Relaxed point defects in CdS (F-43m)

Each is one defect in a periodic cell, named by the atoms that it adds and removes. Nearby atoms may have rearranged, and its site needn't be the most stable one. Unless it was free, the lattice is the bulk crystal's, which may come from another functional.

Br in place of one S atom (BrCd64S63, charge +1), relaxed in r2SCAN:
128
Lattice="-11.7565 0 11.7565 0 11.7565 11.7565 -11.7565 11.7565 0" pbc="T T T"
Cd -8.813 5.869 2.942
Cd -2.962 5.904 2.94
Cd -5.856 8.798 2.941
Cd -0.186 3.131 3.126
Cd -8.643 11.582 3.115
S -4.404 4.405 4.405
S -7.35 7.35 4.406
S -10.312 10.266 4.429
S -13.245 13.202 4.429
Cd -2.963 2.943 5.902
Cd -5.877 5.882 5.878
Cd 0 5.904 5.903
Cd -14.699 8.817 5.881
Cd -8.816 8.798 5.9
Cd -2.94 8.818 5.879
Cd -11.758 11.759 5.918
Cd -5.857 11.756 5.899
Cd -8.816 14.699 5.92
S -10.308 7.348 7.346
S -4.408 7.346 7.348
S -13.232 10.281 7.348
S -7.35 10.288 7.346
S -16.165 13.203 7.348
S -13.222 16.161 7.345
S -7.351 4.404 7.351
S -10.286 13.225 7.356
Cd -5.854 2.943 8.793
Cd -8.816 5.903 8.793
Cd -2.94 5.882 8.816
Cd -17.631 8.817 8.813
Cd -11.76 8.825 8.82
Cd -5.878 8.818 8.816
Cd -0.002 8.799 8.795
Cd -14.691 11.756 8.822
Cd -8.813 11.754 8.83
Cd -2.96 11.756 8.796
Cd -11.76 14.702 8.831
Cd -5.883 14.701 8.822
Cd -8.814 17.633 8.823
S -10.314 4.428 10.265
S -13.233 7.349 10.28
S -7.351 7.34 10.29
S -16.165 10.281 10.281
S -10.289 10.284 10.287
S -4.406 10.288 10.29
S -19.084 13.202 10.266
S -13.225 13.221 10.288
S -7.347 13.227 10.287
S -16.168 16.161 10.291
S -10.283 16.164 10.288
S -13.222 19.106 10.29
Cd -8.634 3.128 11.57
Cd -0.174 11.585 11.582
Cd -11.758 5.924 11.753
Cd -5.855 5.903 11.756
Cd -14.692 8.825 11.753
Cd -8.813 8.831 11.752
Cd -2.961 8.798 11.754
Cd -17.595 11.759 11.755
Cd -11.754 11.76 11.759
Cd -5.89 11.754 11.753
Cd -14.683 14.701 11.753
Cd -8.82 14.695 11.759
Cd -2.98 14.7 11.754
Cd -11.76 17.625 11.752
Cd -5.884 17.634 11.753
Cd -8.816 20.539 11.754
S -13.245 4.429 13.199
S -16.166 7.348 13.206
S -10.287 7.353 13.226
S -19.084 10.267 13.201
S -13.226 10.285 13.224
S -7.347 10.285 13.228
Br -22.043 13.227 13.228
S -16.158 13.225 13.227
S -10.286 13.224 13.226
S -4.414 13.225 13.225
S -13.225 16.164 13.229
S -7.347 16.164 13.223
S -16.163 19.104 13.247
S -10.286 19.097 13.226
S -19.085 16.184 13.252
S -13.245 22.023 13.251
Cd -8.815 5.923 14.696
Cd -11.76 8.831 14.699
Cd -5.881 8.825 14.698
Cd -14.683 11.754 14.699
Cd -8.819 11.76 14.692
Cd -2.978 11.758 14.696
Cd -17.596 14.699 14.698
Cd -11.754 14.695 14.693
Cd -5.89 14.701 14.699
Cd -14.691 17.632 14.698
Cd -11.758 20.536 14.696
S -13.222 7.341 16.163
S -16.167 10.288 16.163
S -10.283 10.285 16.165
S -13.226 13.227 16.165
S -7.347 13.221 16.164
S -19.086 13.25 16.185
S -22.016 16.185 16.186
S -16.165 16.17 16.171
S -10.289 16.164 16.165
S -19.097 19.105 16.171
S -13.232 19.103 16.17
S -16.164 22.038 16.17
Cd -8.814 8.825 17.63
Cd -11.76 11.754 17.621
Cd -5.882 11.756 17.629
Cd -14.692 14.701 17.629
Cd -8.813 14.701 17.621
Cd -17.631 17.642 17.638
Cd -11.76 17.633 17.628
S -13.223 10.289 19.107
S -16.165 13.244 19.104
S -10.287 13.226 19.096
S -19.097 16.171 19.106
S -13.233 16.171 19.102
S -22.022 19.105 19.107
S -16.165 19.105 19.103
S -19.098 22.037 19.104
Cd -8.816 11.759 20.531
Cd -11.76 14.699 20.531
Cd -14.7 17.642 20.569
S -13.245 13.251 22.024
S -16.166 16.171 22.037
S -19.098 19.104 22.038
S -22.017 22.024 22.022
